Relaxed structures from a DFT study of vanadium on Se's site in free-standing monolayer 2H-WSe2

They can include metastable forms and reference structures, such as a clean host or a free molecule. Learned potentials proposed many of the starting structures, and made any amorphous part.

A slab (Se71VW36, charge +2, net moment 1 μB), relaxed in r2SCAN+rVV10:
108
Lattice="19.7951 0 0 -9.8975 17.143 0 0 0 19" pbc="T T F"
Se 0.01 1.899 7.701
Se 1.652 4.831 7.815
Se 8.19 16.154 7.816
Se 3.337 1.879 7.853
Se 6.603 1.917 7.95
Se 13.204 1.914 7.947
Se 16.522 1.928 7.899
Se -1.657 4.727 7.899
Se 4.965 4.764 7.92
Se 14.848 4.761 7.95
Se -3.304 7.608 7.947
Se -0.011 7.641 7.92
Se 3.309 7.628 7.933
Se 1.647 10.486 7.939
Se 4.951 10.475 7.946
Se 3.29 13.331 7.939
Se 6.595 13.321 7.933
Se 9.904 13.319 7.921
Se -8.208 16.171 7.854
Se -4.924 16.176 7.928
Se 4.924 16.189 7.919
Se 9.904 1.911 7.963
Se 8.259 4.762 7.959
Se 11.553 4.763 7.965
Se 6.608 7.62 7.95
Se 9.906 7.614 7.963
Se 13.199 7.613 7.965
Se -4.951 10.467 7.963
Se -1.659 10.48 7.951
Se 8.252 10.468 7.95
Se 11.552 10.467 7.959
Se -6.607 13.324 7.951
Se -3.304 13.331 7.958
Se -0.006 13.337 7.953
Se -1.65 16.196 7.958
Se 1.641 16.197 7.95
W 19.767 0.035 9.405
W 1.607 2.863 9.403
W 16.522 0.01 9.538
W -1.509 2.776 9.522
W 0.004 5.687 9.538
W 6.583 0.008 9.615
W 9.896 0.005 9.625
W 13.201 0.008 9.606
W 4.916 2.868 9.583
W 8.247 2.86 9.626
W 11.562 2.858 9.629
W 14.881 2.851 9.601
W -3.276 5.687 9.601
W 3.289 5.684 9.567
W 6.595 5.713 9.613
W 9.902 5.713 9.632
W 13.207 5.708 9.629
W -4.943 8.558 9.629
W -1.654 8.563 9.606
W 1.647 8.571 9.594
W 4.951 8.568 9.611
W 8.253 8.568 9.624
W 11.551 8.568 9.632
W -3.304 11.427 9.625
W -0.003 11.426 9.615
W 3.3 11.428 9.61
W 6.603 11.429 9.611
W 9.897 11.433 9.614
W 13.194 11.428 9.627
W -4.963 14.295 9.615
W -1.655 14.289 9.622
W 1.65 14.29 9.614
W 4.948 14.288 9.594
W 8.268 14.31 9.567
W 11.521 14.309 9.584
W -6.594 17.14 9.556
V 0.614 1.553 11.246
Se 3.199 1.891 11.243
Se 16.615 1.89 11.217
Se -1.578 4.665 11.217
Se 1.594 4.68 11.19
Se 0.004 7.581 11.24
Se 4.984 16.207 11.24
Se -8.287 16.286 11.244
Se 8.29 16.279 11.191
Se 6.563 1.919 11.271
Se 9.903 1.907 11.293
Se 13.234 1.902 11.28
Se 14.878 4.744 11.278
Se 4.925 4.761 11.26
Se 8.241 4.763 11.291
Se 11.557 4.759 11.299
Se -3.279 7.588 11.281
Se 3.285 7.588 11.252
Se 6.593 7.617 11.284
Se 9.899 7.618 11.299
Se 13.205 7.612 11.299
Se -4.949 10.471 11.294
Se -1.648 10.465 11.282
Se 1.65 10.467 11.274
Se 4.949 10.476 11.277
Se 8.247 10.482 11.284
Se 11.542 10.482 11.292
Se -3.311 13.338 11.286
Se 0.002 13.332 11.283
Se 3.308 13.338 11.274
Se -6.628 13.357 11.272
Se 6.617 13.361 11.252
Se 9.886 13.355 11.26
Se -4.969 16.202 11.271
Se -1.66 16.198 11.286
Se 1.66 16.194 11.282

A slab (Se71VW36, charge +2, net moment 3 μB), relaxed in r2SCAN+rVV10:
108
Lattice="19.7951 0 0 -9.8975 17.143 0 0 0 19" pbc="T T F"
Se 0.001 1.916 7.615
Se 3.338 1.892 7.745
Se 16.459 1.893 7.745
Se 6.61 1.911 7.841
Se 13.186 1.911 7.841
Se -1.66 4.783 7.765
Se 1.661 4.784 7.763
Se 4.958 4.769 7.838
Se 14.838 4.769 7.839
Se 0 7.633 7.829
Se -8.282 16.2 7.809
Se -4.94 16.177 7.83
Se -1.647 16.189 7.846
Se 1.648 16.188 7.846
Se 4.941 16.177 7.83
Se 8.282 16.2 7.809
Se 9.898 1.907 7.859
Se 8.251 4.769 7.862
Se 11.545 4.769 7.862
Se -3.31 7.612 7.854
Se 3.311 7.612 7.853
Se 6.606 7.625 7.869
Se 9.898 7.623 7.874
Se 13.19 7.625 7.87
Se -4.957 10.474 7.869
Se -1.657 10.474 7.856
Se 1.658 10.474 7.856
Se 4.958 10.474 7.869
Se 8.251 10.48 7.873
Se 11.546 10.48 7.874
Se -6.612 13.337 7.856
Se -3.299 13.327 7.853
Se 0 13.326 7.856
Se 3.3 13.327 7.853
Se 6.613 13.337 7.856
Se 9.898 13.331 7.856
W -1.603 2.804 9.332
W 1.605 2.806 9.33
W 0 0.162 9.425
W 0.001 5.689 9.45
W 3.274 0.022 9.453
W 6.593 0.005 9.504
W 13.203 0.005 9.504
W 16.521 0.022 9.453
W 4.926 2.854 9.485
W 8.245 2.862 9.523
W 11.551 2.861 9.524
W 14.87 2.854 9.486
W 3.289 5.682 9.494
W 6.595 5.712 9.527
W 9.898 5.714 9.537
W 13.201 5.712 9.527
W 16.507 5.682 9.495
W -1.649 8.557 9.513
W 1.65 8.557 9.512
W 4.949 8.564 9.533
W 8.252 8.576 9.542
W 11.544 8.576 9.542
W 14.847 8.563 9.534
W -6.603 11.44 9.536
W -3.303 11.428 9.527
W 0.001 11.417 9.521
W 3.304 11.428 9.527
W 6.604 11.44 9.535
W 9.898 11.437 9.538
W -8.266 14.315 9.512
W -4.954 14.286 9.513
W -1.651 14.287 9.518
W 1.652 14.287 9.518
W 4.955 14.285 9.513
W 8.267 14.316 9.512
W 0 17.139 9.518
Se 3.201 1.899 11.107
Se 16.595 1.899 11.108
Se -1.579 4.663 11.14
Se 1.581 4.665 11.14
Se -4.982 16.211 11.15
Se 4.983 16.211 11.15
Se -8.297 16.3 11.126
Se 8.297 16.3 11.126
Se 6.571 1.906 11.17
Se 9.898 1.901 11.186
Se 13.226 1.906 11.17
Se 4.932 4.74 11.171
Se 14.864 4.74 11.172
Se 8.242 4.758 11.198
Se 11.554 4.758 11.198
Se -3.285 7.585 11.179
Se 0.001 7.579 11.157
Se 3.286 7.585 11.178
Se 6.595 7.614 11.202
Se 9.898 7.617 11.209
Se 13.201 7.614 11.202
Se -4.949 10.476 11.198
Se -1.65 10.463 11.186
Se 1.651 10.463 11.186
Se 4.95 10.476 11.197
Se 8.247 10.488 11.207
Se 11.549 10.488 11.207
Se -3.304 13.341 11.187
Se 0 13.33 11.183
Se 3.305 13.341 11.187
Se -6.614 13.367 11.186
Se 6.614 13.367 11.186
Se 9.898 13.363 11.191
Se -1.66 16.195 11.18
Se 1.661 16.195 11.18
V 0.005 2.51 11.385

A slab (Se71VW36, net moment 1 μB), relaxed in r2SCAN+rVV10:
108
Lattice="19.7951 0 0 -9.8975 17.143 0 0 0 19" pbc="T T F"
Se 0 1.907 7.699
Se 3.336 1.881 7.844
Se 16.46 1.881 7.843
Se -1.653 4.798 7.84
Se 1.655 4.798 7.84
Se 6.607 1.906 7.933
Se 13.189 1.906 7.933
Se 4.953 4.765 7.927
Se 14.843 4.765 7.927
Se -3.308 7.618 7.941
Se 3.308 7.619 7.941
Se 0 7.651 7.909
Se -1.654 10.481 7.947
Se 1.654 10.481 7.947
Se -6.605 13.33 7.946
Se -3.297 13.325 7.948
Se 3.297 13.325 7.947
Se 6.605 13.329 7.945
Se 9.898 13.33 7.94
Se -8.239 16.183 7.87
Se -4.927 16.172 7.914
Se -1.643 16.186 7.944
Se 1.643 16.186 7.943
Se 4.928 16.172 7.914
Se 8.239 16.182 7.869
Se 9.898 1.906 7.952
Se 8.251 4.764 7.957
Se 11.546 4.764 7.957
Se 6.602 7.621 7.96
Se 9.898 7.621 7.967
Se 13.194 7.621 7.961
Se -4.954 10.474 7.961
Se 4.955 10.474 7.96
Se 8.25 10.476 7.964
Se 11.546 10.476 7.965
Se 0 13.33 7.95
W -1.586 2.826 9.423
W 1.586 2.826 9.423
W 3.293 0 9.534
W 16.503 -0.001 9.534
W -0.001 0.104 9.475
W 0.001 5.709 9.524
W 6.595 -0.001 9.595
W 9.898 -0.001 9.613
W 13.201 -0.001 9.595
W 4.925 2.852 9.569
W 8.243 2.854 9.615
W 11.553 2.854 9.615
W 14.871 2.852 9.57
W -3.277 5.686 9.576
W 3.279 5.687 9.575
W 6.591 5.709 9.615
W 9.898 5.713 9.627
W 13.205 5.709 9.615
W -4.945 8.565 9.622
W -1.648 8.565 9.598
W 1.649 8.565 9.598
W 4.945 8.565 9.621
W 8.248 8.572 9.631
W 11.549 8.572 9.631
W -6.601 11.436 9.625
W -3.3 11.427 9.619
W 0 11.424 9.614
W 3.301 11.427 9.618
W 6.602 11.436 9.624
W 9.898 11.438 9.624
W -8.261 14.315 9.588
W -4.952 14.288 9.602
W -1.651 14.284 9.613
W 1.651 14.284 9.613
W 4.952 14.287 9.601
W 8.261 14.314 9.587
Se 3.192 1.897 11.18
Se 16.605 1.896 11.18
Se -1.57 4.659 11.195
Se 1.573 4.66 11.194
Se 0.001 7.583 11.238
Se -4.976 16.208 11.241
Se 4.976 16.207 11.24
Se -8.295 16.298 11.207
Se 8.295 16.296 11.206
Se 6.563 1.904 11.257
Se 9.898 1.903 11.279
Se 13.233 1.904 11.257
V 0.001 2.053 11.301
Se 4.918 4.74 11.252
Se 14.878 4.74 11.253
Se 8.238 4.755 11.284
Se 11.558 4.755 11.284
Se -3.279 7.582 11.262
Se 3.28 7.582 11.262
Se 6.59 7.61 11.288
Se 9.898 7.617 11.295
Se 13.206 7.609 11.288
Se -4.948 10.475 11.286
Se -1.648 10.463 11.276
Se 1.649 10.463 11.275
Se 4.948 10.475 11.286
Se 8.249 10.486 11.292
Se 11.547 10.486 11.292
Se -3.306 13.338 11.277
Se 0 13.332 11.277
Se 3.307 13.338 11.276
Se -6.616 13.366 11.269
Se 6.616 13.366 11.268
Se 9.898 13.369 11.266
Se -1.658 16.194 11.272
Se 1.659 16.194 11.272

A slab (Se71VW36, net moment 3 μB), relaxed in r2SCAN+rVV10:
108
Lattice="19.7951 0 0 -9.8975 17.143 0 0 0 19" pbc="T T F"
Se 0.001 1.904 7.656
Se 1.651 4.806 7.745
Se 3.331 1.891 7.763
Se 6.606 1.91 7.843
Se 13.198 1.909 7.845
Se 16.497 1.914 7.784
Se -1.659 4.753 7.785
Se 4.955 4.765 7.834
Se 14.844 4.762 7.842
Se -3.303 7.614 7.845
Se -0.005 7.637 7.822
Se 3.306 7.622 7.844
Se 1.651 10.48 7.849
Se -6.601 13.324 7.844
Se 3.297 13.329 7.849
Se 6.6 13.327 7.846
Se 9.897 13.326 7.837
Se -8.231 16.172 7.772
Se -4.931 16.178 7.823
Se -1.644 16.19 7.85
Se 4.933 16.184 7.824
Se 8.218 16.17 7.754
Se 9.901 1.908 7.859
Se 8.252 4.763 7.861
Se 11.548 4.763 7.863
Se 6.601 7.621 7.861
Se 9.899 7.618 7.868
Se 13.196 7.617 7.864
Se -4.951 10.471 7.86
Se -1.653 10.479 7.85
Se 4.952 10.475 7.859
Se 8.248 10.473 7.862
Se 11.547 10.472 7.862
Se -3.297 13.327 7.85
Se 0 13.333 7.853
Se 1.645 16.191 7.85
W 1.604 2.86 9.342
W -0.029 0.049 9.358
W 3.29 0.004 9.445
W 16.513 0.005 9.45
W -1.568 2.806 9.404
W 0.003 5.697 9.446
W 6.593 0.002 9.503
W 9.898 0 9.519
W 13.202 0.003 9.505
W 4.93 2.858 9.483
W 8.245 2.856 9.522
W 11.556 2.855 9.523
W 14.871 2.853 9.493
W -3.284 5.694 9.493
W 3.281 5.693 9.484
W 6.593 5.712 9.519
W 9.899 5.712 9.531
W 13.204 5.709 9.523
W -4.943 8.563 9.524
W -1.65 8.565 9.505
W 1.647 8.566 9.502
W 4.946 8.567 9.522
W 8.247 8.571 9.531
W 11.549 8.57 9.532
W -6.6 11.432 9.523
W -3.3 11.427 9.52
W 0 11.426 9.516
W 3.299 11.428 9.519
W 6.6 11.433 9.523
W 9.896 11.434 9.521
W -4.954 14.287 9.504
W -1.652 14.286 9.516
W 1.651 14.286 9.516
W 4.952 14.29 9.504
W 8.256 14.312 9.487
W 11.537 14.3 9.487
Se 3.199 1.901 11.103
Se 16.599 1.897 11.114
Se -1.591 4.672 11.111
Se 1.586 4.681 11.111
Se -0.002 7.583 11.147
Se -4.977 16.205 11.147
Se 4.978 16.208 11.148
Se -8.299 16.279 11.106
Se 8.285 16.283 11.118
Se 6.568 1.906 11.167
Se 9.899 1.903 11.186
Se 13.229 1.903 11.172
Se 4.923 4.75 11.161
Se 14.873 4.746 11.169
Se 8.24 4.758 11.189
Se 11.556 4.756 11.191
Se -3.282 7.59 11.173
Se 3.282 7.59 11.166
Se 6.591 7.613 11.189
Se 9.898 7.618 11.196
Se 13.205 7.612 11.191
Se -4.947 10.474 11.186
Se -1.648 10.466 11.178
Se 1.648 10.465 11.178
Se 4.947 10.477 11.186
Se 8.248 10.484 11.19
Se 11.546 10.484 11.19
Se -3.307 13.338 11.179
Se 0 13.333 11.18
Se 3.307 13.339 11.178
Se -6.615 13.358 11.17
Se 6.614 13.362 11.168
Se 9.895 13.36 11.164
Se -1.659 16.194 11.178
Se 1.658 16.194 11.178
V 0.307 1.779 11.344

A slab (Se71VW36, net moment 5 μB), relaxed in r2SCAN+rVV10:
108
Lattice="19.7951 0 0 -9.8975 17.143 0 0 0 19" pbc="T T F"
Se 0.001 1.904 7.569
Se 3.314 1.907 7.668
Se 6.601 1.91 7.743
Se 13.195 1.91 7.743
Se 16.484 1.908 7.67
Se -1.659 4.771 7.669
Se 1.659 4.772 7.668
Se 4.955 4.765 7.737
Se 14.841 4.765 7.738
Se -3.305 7.618 7.743
Se 0 7.63 7.724
Se 3.305 7.618 7.743
Se -1.652 10.478 7.747
Se 1.652 10.478 7.747
Se -6.602 13.328 7.743
Se -3.298 13.329 7.748
Se 3.299 13.329 7.747
Se 6.602 13.328 7.742
Se 9.898 13.326 7.738
Se -8.244 16.176 7.669
Se -4.938 16.184 7.724
Se -1.646 16.191 7.747
Se 1.646 16.191 7.747
Se 4.939 16.184 7.724
Se 8.244 16.177 7.669
Se 9.898 1.908 7.758
Se 8.251 4.763 7.761
Se 11.545 4.763 7.761
Se 6.601 7.619 7.761
Se 9.898 7.619 7.767
Se 13.194 7.62 7.761
Se -4.952 10.474 7.758
Se 4.952 10.474 7.758
Se 8.249 10.473 7.761
Se 11.547 10.473 7.761
Se 0 13.333 7.75
W 3.277 0.012 9.348
W 16.518 0.012 9.349
W 0 0.061 9.275
W -1.595 2.825 9.277
W 1.598 2.826 9.274
W 0 5.688 9.348
W 6.592 0.003 9.402
W 9.898 0 9.417
W 13.203 0.002 9.402
W 4.927 2.855 9.387
W 8.242 2.856 9.421
W 11.554 2.856 9.421
W 14.87 2.854 9.388
W -3.286 5.696 9.388
W 3.286 5.695 9.387
W 6.594 5.711 9.42
W 9.898 5.713 9.43
W 13.202 5.711 9.42
W -4.945 8.566 9.421
W -1.649 8.564 9.402
W 1.649 8.564 9.402
W 4.945 8.566 9.421
W 8.247 8.572 9.43
W 11.548 8.572 9.43
W -6.6 11.434 9.421
W -3.299 11.428 9.417
W 0 11.425 9.413
W 3.3 11.428 9.417
W 6.601 11.434 9.421
W 9.898 11.434 9.42
W -8.257 14.306 9.388
W -4.954 14.29 9.402
W -1.652 14.287 9.413
W 1.652 14.287 9.413
W 4.955 14.29 9.402
W 8.258 14.306 9.387
Se 3.193 1.901 11.009
Se 16.604 1.901 11.01
Se -1.593 4.671 11.01
Se 1.593 4.671 11.009
Se 0 7.58 11.045
Se -4.982 16.21 11.045
Se 4.982 16.209 11.045
Se -8.298 16.285 11.01
Se 8.298 16.283 11.009
Se 6.566 1.904 11.068
Se 9.898 1.902 11.084
Se 13.229 1.903 11.068
Se 4.925 4.748 11.064
Se 14.871 4.747 11.064
Se 8.24 4.757 11.089
Se 11.555 4.757 11.089
Se -3.282 7.591 11.069
Se 3.283 7.591 11.068
Se 6.591 7.614 11.089
Se 9.898 7.619 11.095
Se 13.205 7.614 11.089
Se -4.947 10.476 11.084
Se -1.647 10.465 11.075
Se 1.648 10.465 11.075
Se 4.947 10.477 11.084
Se 8.248 10.485 11.089
Se 11.547 10.485 11.089
Se -3.307 13.339 11.076
Se 0 13.333 11.077
Se 3.308 13.34 11.075
Se -6.614 13.361 11.069
Se 6.614 13.361 11.068
Se 9.898 13.361 11.065
Se -1.659 16.194 11.075
Se 1.66 16.194 11.075
V 0.014 1.903 11.431

A slab (Se71VW36, charge +1, net moment 2 μB), relaxed in r2SCAN+rVV10:
108
Lattice="19.7951 0 0 -9.8975 17.143 0 0 0 19" pbc="T T F"
Se 0.017 1.896 7.65
Se 3.329 1.893 7.788
Se 16.522 1.925 7.831
Se -1.655 4.729 7.832
Se 1.655 4.815 7.765
Se -8.229 16.172 7.793
Se 8.207 16.16 7.767
Se 6.598 1.918 7.882
Se 9.902 1.912 7.896
Se 13.207 1.914 7.883
Se 4.961 4.765 7.861
Se 8.257 4.763 7.896
Se 11.554 4.762 7.902
Se 14.85 4.76 7.885
Se -3.303 7.605 7.884
Se -0.009 7.637 7.853
Se 3.308 7.627 7.867
Se 6.606 7.619 7.889
Se 9.905 7.615 7.902
Se 13.199 7.613 7.903
Se -4.954 10.468 7.898
Se -1.659 10.478 7.883
Se 1.647 10.482 7.874
Se 4.951 10.474 7.882
Se 8.252 10.469 7.889
Se 11.55 10.468 7.898
Se -6.612 13.328 7.885
Se -3.305 13.329 7.887
Se -0.007 13.336 7.883
Se 3.292 13.331 7.873
Se 6.596 13.321 7.867
Se 9.902 13.322 7.864
Se -4.932 16.179 7.854
Se -1.649 16.196 7.886
Se 1.643 16.196 7.882
Se 4.929 16.188 7.852
W 19.762 0.05 9.36
W -1.511 2.773 9.446
W 1.599 2.859 9.353
W 3.289 0.006 9.475
W 6.584 0.007 9.54
W 13.203 0.004 9.538
W 16.521 0.005 9.474
W 4.913 2.866 9.518
W 14.884 2.852 9.536
W -3.277 5.683 9.537
W 0.007 5.689 9.475
W 3.288 5.694 9.507
W -1.651 8.563 9.54
W 1.648 8.566 9.528
W 4.948 8.568 9.547
W -0.003 11.427 9.545
W 3.298 11.428 9.543
W 6.601 11.43 9.547
W -4.962 14.294 9.542
W -1.657 14.289 9.55
W 1.649 14.288 9.545
W 4.951 14.289 9.527
W 8.258 14.304 9.508
W 11.521 14.315 9.522
W 9.896 0.004 9.555
W 8.244 2.859 9.559
W 11.561 2.856 9.562
W 6.595 5.712 9.551
W 9.902 5.712 9.568
W 13.209 5.707 9.565
W -4.942 8.56 9.564
W 8.251 8.569 9.561
W 11.551 8.568 9.569
W -3.304 11.427 9.556
W 9.897 11.432 9.553
W 13.192 11.431 9.562
Se 16.62 1.886 11.148
Se -1.573 4.66 11.148
Se 1.598 4.685 11.13
Se 8.285 16.27 11.131
Se 3.182 1.892 11.163
Se 6.56 1.913 11.201
Se 9.9 1.905 11.223
Se 13.235 1.9 11.211
Se 14.879 4.742 11.214
Se 4.922 4.758 11.194
Se 8.24 4.761 11.226
Se 11.558 4.756 11.232
Se -3.277 7.587 11.212
Se 0.003 7.581 11.175
Se 3.284 7.592 11.19
Se 6.591 7.617 11.219
Se 9.898 7.618 11.233
Se 13.207 7.612 11.233
Se -4.948 10.474 11.225
Se -1.647 10.466 11.212
Se 1.648 10.466 11.204
Se 4.946 10.477 11.211
Se 8.245 10.483 11.22
Se 11.544 10.483 11.228
Se -3.312 13.34 11.214
Se -0.001 13.334 11.211
Se 3.307 13.339 11.204
Se -6.625 13.363 11.204
Se 6.612 13.359 11.191
Se 9.886 13.358 11.196
Se -4.979 16.208 11.186
Se -1.662 16.198 11.212
Se 1.659 16.193 11.211
Se 4.982 16.206 11.174
Se -8.3 16.305 11.166
V 0.528 1.62 11.35

A slab (Se71VW36, charge +1), relaxed in r2SCAN+rVV10:
108
Lattice="19.7951 0 0 -9.8975 17.143 0 0 0 19" pbc="T T F"
Se 0.001 1.903 7.692
Se 3.332 1.882 7.871
Se 16.469 1.885 7.876
Se -1.647 4.794 7.876
Se 1.646 4.801 7.869
Se 4.954 4.763 7.943
Se 14.843 4.763 7.946
Se -0.001 7.658 7.928
Se 9.899 13.328 7.943
Se -8.213 16.173 7.872
Se -4.915 16.17 7.93
Se 4.914 16.171 7.927
Se 8.212 16.173 7.87
Se 6.606 1.908 7.955
Se 9.898 1.908 7.97
Se 13.191 1.908 7.955
Se 8.251 4.763 7.971
Se 11.546 4.763 7.972
Se -3.306 7.621 7.955
Se 3.307 7.623 7.952
Se 6.602 7.619 7.969
Se 9.899 7.618 7.976
Se 13.195 7.618 7.972
Se -4.952 10.473 7.971
Se -1.654 10.483 7.962
Se 1.652 10.484 7.961
Se 4.952 10.473 7.968
Se 8.249 10.472 7.97
Se 11.547 10.472 7.971
Se -6.599 13.324 7.955
Se -3.295 13.325 7.963
Se -0.001 13.333 7.966
Se 3.293 13.326 7.961
Se 6.598 13.324 7.952
Se -1.641 16.189 7.963
Se 1.64 16.189 7.962
W -0.001 0.087 9.463
W -1.565 2.807 9.473
W 1.575 2.814 9.461
W -0.001 5.72 9.548
W -6.593 17.139 9.549
W 6.592 17.139 9.548
W 6.596 0.001 9.617
W 9.897 0.002 9.633
W 13.199 0 9.616
W 4.923 2.853 9.593
W 8.243 2.857 9.634
W 11.553 2.856 9.634
W 14.873 2.853 9.595
W -3.283 5.692 9.596
W 3.284 5.694 9.591
W 6.591 5.709 9.628
W 9.898 5.713 9.641
W 13.205 5.709 9.631
W -4.946 8.565 9.635
W -1.649 8.568 9.616
W 1.649 8.568 9.614
W 4.947 8.566 9.631
W 8.249 8.57 9.639
W 11.547 8.57 9.641
W -6.601 11.432 9.634
W -3.302 11.426 9.634
W 0 11.427 9.63
W 3.302 11.426 9.631
W 6.601 11.432 9.631
W 9.898 11.436 9.629
W -8.258 14.31 9.594
W -4.951 14.286 9.617
W -1.651 14.286 9.631
W 1.65 14.286 9.63
W 4.95 14.286 9.614
W 8.257 14.308 9.591
V 0.022 1.895 11.169
Se 3.198 1.89 11.212
Se 16.598 1.887 11.213
Se -1.584 4.68 11.214
Se 1.588 4.683 11.208
Se -8.286 16.286 11.213
Se 8.284 16.282 11.208
Se 6.565 1.907 11.279
Se 9.898 1.906 11.3
Se 13.23 1.905 11.28
Se 4.921 4.746 11.272
Se 14.875 4.744 11.275
Se 8.239 4.759 11.3
Se 11.556 4.758 11.302
Se -3.283 7.588 11.28
Se 0.001 7.594 11.26
Se 3.285 7.589 11.277
Se 6.592 7.612 11.299
Se 9.897 7.618 11.308
Se 13.203 7.612 11.302
Se -4.95 10.474 11.3
Se -1.649 10.467 11.293
Se 1.65 10.466 11.291
Se 4.951 10.474 11.297
Se 8.25 10.484 11.299
Se 11.544 10.484 11.301
Se -3.307 13.337 11.294
Se 0 13.332 11.296
Se 3.307 13.336 11.291
Se -6.617 13.36 11.28
Se 6.616 13.36 11.277
Se 9.896 13.364 11.272
Se -4.97 16.202 11.262
Se -1.657 16.194 11.294
Se 1.657 16.194 11.293
Se 4.97 16.201 11.26

A slab (Se71VW36, charge +1, net moment 4 μB), relaxed in r2SCAN+rVV10:
108
Lattice="19.7951 0 0 -9.8975 17.143 0 0 0 19" pbc="T T F"
Se -0.008 1.908 7.548
Se 3.321 1.902 7.679
Se 16.475 1.903 7.675
Se -1.671 4.784 7.668
Se 1.66 4.763 7.687
Se 0.002 7.629 7.747
Se -8.269 16.188 7.712
Se -4.938 16.179 7.742
Se 8.278 16.195 7.722
Se 6.606 1.908 7.759
Se 9.899 1.907 7.776
Se 13.194 1.909 7.76
Se 4.952 4.768 7.763
Se 8.248 4.766 7.783
Se 11.54 4.765 7.779
Se 14.833 4.769 7.751
Se -3.312 7.62 7.761
Se 3.308 7.604 7.778
Se 6.6 7.62 7.791
Se 9.893 7.622 7.791
Se 13.188 7.624 7.78
Se -4.956 10.477 7.779
Se -1.651 10.475 7.77
Se 1.658 10.471 7.776
Se 4.956 10.471 7.792
Se 8.248 10.476 7.793
Se 11.542 10.477 7.787
Se -6.608 13.332 7.768
Se -3.298 13.327 7.768
Se 0.006 13.328 7.773
Se 3.307 13.326 7.777
Se 6.612 13.334 7.778
Se 9.896 13.33 7.772
Se -1.642 16.187 7.765
Se 1.653 16.188 7.769
Se 4.95 16.182 7.753
W 0.021 0.126 9.332
W -1.594 2.843 9.257
W 1.575 2.797 9.264
W 3.275 0.009 9.367
W 6.593 0.001 9.419
W 9.901 -0.001 9.435
W 13.209 0.004 9.424
W 16.532 0.02 9.375
W 4.928 2.853 9.405
W 8.243 2.855 9.44
W 11.554 2.857 9.439
W 14.872 2.859 9.402
W -0.008 5.676 9.362
W 3.28 5.674 9.421
W 6.592 5.709 9.448
W 13.197 5.714 9.438
W 16.502 5.693 9.404
W -1.652 8.558 9.424
W 1.649 8.553 9.432
W 14.845 8.567 9.442
W -6.603 11.436 9.446
W -3.3 11.426 9.438
W 0.002 11.42 9.438
W 3.303 11.424 9.448
W -8.26 14.311 9.422
W -4.954 14.288 9.424
W -1.65 14.284 9.433
W 1.656 14.285 9.438
W 4.961 14.291 9.435
W 8.268 14.313 9.429
W 9.896 5.714 9.452
W 4.945 8.56 9.455
W 8.246 8.572 9.46
W 11.545 8.573 9.455
W 6.604 11.436 9.456
W 9.898 11.436 9.453
Se 3.199 1.894 11.014
Se 16.609 1.913 11.019
Se -1.601 4.67 11.031
Se -8.287 16.287 11.044
Se 8.31 16.298 11.044
Se 6.57 1.9 11.087
Se 9.9 1.902 11.103
Se 13.231 1.908 11.086
Se 1.562 4.647 11.051
Se 4.928 4.737 11.093
Se 14.863 4.749 11.082
Se 8.242 4.753 11.113
Se 11.554 4.757 11.11
Se -3.29 7.59 11.088
Se -0.006 7.57 11.067
Se 3.281 7.579 11.099
Se 6.592 7.61 11.122
Se 9.898 7.617 11.123
Se 13.202 7.614 11.112
Se -4.949 10.477 11.107
Se -1.649 10.461 11.098
Se 1.647 10.459 11.104
Se 4.949 10.474 11.117
Se 8.25 10.484 11.123
Se 11.549 10.484 11.118
Se -3.305 13.338 11.097
Se 0.001 13.331 11.1
Se 3.309 13.34 11.105
Se -6.61 13.362 11.096
Se 6.618 13.365 11.104
Se 9.902 13.361 11.104
Se -4.979 16.209 11.064
Se -1.657 16.193 11.094
Se 1.663 16.195 11.097
Se 4.989 16.217 11.072
V 0.043 2.315 11.452
